Relaxed crystal structures

Li2ZnSnS4 (I-4), relaxed in r2SCAN+rVV10:
{"group": "I-4", "cell": {"a": 5.598, "c": 10.724}, "sites": [["Li", "2a", 0, 0, 0], ["Li", "2c", 0, 0.5, 0.25], ["Sn", "2b", 0, 0, 0.5], ["Zn", "2d", 0, 0.5, 0.75], ["S", "8g", 0.257, 0.2459, 0.1289]]}

Li2SnO3 (C2/m), relaxed in r2SCAN+rVV10:
{"group": "C2/m", "cell": {"a": 5.285, "b": 9.124, "c": 5.195, "beta": 109.95}, "sites": [["Sn", "4g", 0, 0.1673, 0], ["Li", "2b", 0, 0.5, 0], ["Li", "2c", 0, 0, 0.5], ["Li", "4h", 0, 0.6564, 0.5], ["O", "4i", 0.2291, 0, 0.2392], ["O", "8j", 0.2541, 0.3257, 0.2355]]}

CaSnN2 (R-3m), relaxed in r2SCAN+rVV10:
{"group": "R-3m", "cell": {"a": 3.3, "c": 16.485}, "sites": [["Ca", "3a", 0, 0, 0], ["Sn", "3b", 0, 0, 0.5], ["N", "6c", 0, 0, 0.2394]]}

Na2ZnSnO4 (I-4), relaxed in r2SCAN+rVV10:
{"group": "I-4", "cell": {"a": 5.394, "c": 7.545}, "sites": [["Na", "2a", 0, 0, 0], ["Na", "2c", 0, 0.5, 0.25], ["Sn", "2b", 0, 0, 0.5], ["Zn", "2d", 0, 0.5, 0.75], ["O", "8g", 0.3021, 0.2551, 0.1305]]}

BaSnN2 (R-3m), relaxed in r2SCAN+rVV10:
{"group": "R-3m", "cell": {"a": 3.452, "c": 18.308}, "sites": [["Ba", "3a", 0, 0, 0], ["Sn", "3b", 0, 0, 0.5], ["N", "6c", 0, 0, 0.2298]]}

SrCaSn2N4 (R-3m), relaxed in r2SCAN+rVV10:
{"group": "R-3m", "cell": {"a": 3.342, "c": 33.801}, "sites": [["Ca", "3a", 0, 0, 0], ["Sr", "3b", 0, 0, 0.5], ["Sn", "6c", 0, 0, 0.2525], ["N", "6c", 0, 0, 0.1158], ["N", "6c", 0, 0, 0.3789]]}

SrCa2Sn3N6 (P-3m1), relaxed in r2SCAN+rVV10:
{"group": "P-3m1", "cell": {"a": 3.328, "c": 16.764}, "sites": [["Sr", "1a", 0, 0, 0], ["N", "2d", "1/3", "2/3", 0.1027], ["Sn", "2d", "2/3", "1/3", 0.1735], ["N", "2c", 0, 0, 0.2447], ["Ca", "2d", "1/3", "2/3", 0.3368], ["N", "2d", "2/3", "1/3", 0.4288], ["Sn", "1b", 0, 0, 0.5]]}

SrSnN2 (P212121), relaxed in r2SCAN:
{"group": "P2_12_12_1", "cell": {"a": 5.916, "b": 5.946, "c": 7.606}, "sites": [["Sr", "4a", 0.0404, 0.2454, 0.3751], ["Sn", "4a", 0.0088, 0.2658, 0.8748], ["N", "4a", 0.1804, 0.0391, 0.717], ["N", "4a", 0.2378, 0.4278, 0.0368]]}

Mg2SnGeN4 (Pc), relaxed in r2SCAN:
{"group": "Pn", "cell": {"a": 6.731, "b": 5.713, "c": 5.328, "beta": 89.89}, "sites": [["Sn", "2a", 0.126, 0.8288, 0], ["Ge", "2a", 0.8739, 0.6723, 0.5026], ["Mg", "2a", 0.6224, 0.8262, 0.9969], ["Mg", "2a", 0.3742, 0.6583, 0.496], ["N", "2a", 0.1051, 0.8205, 0.3894], ["N", "2a", 0.8762, 0.6792, 0.8522], ["N", "2a", 0.6431, 0.8249, 0.3908], ["N", "2a", 0.372, 0.6376, 0.8904]]}

Mg4Sn3GeN8 (Pm), relaxed in r2SCAN+rVV10:
{"group": "Pm", "cell": {"a": 5.903, "b": 6.656, "c": 5.383, "beta": 89.88}, "sites": [["Ge", "1a", 0, 0, 0], ["Sn", "1b", -0.0005, 0.5, 0.0002], ["Sn", "1a", 0.3192, 0, 0.4986], ["Sn", "1b", 0.332, 0.5, 0.5009], ["Mg", "2c", 0.5, 0.2426, 0.9967], ["Mg", "2c", 0.8316, 0.2433, 0.4947], ["N", "1a", 1.0005, 0, 0.3467], ["N", "1b", 0.9997, 0.5, 0.3848], ["N", "1a", 0.2998, 0, 0.8839], ["N", "1b", 0.3331, 0.5, 0.8843], ["N", "2c", 0.4993, 0.2472, 0.3834], ["N", "2c", 0.8424, 0.231, 0.8861]]}
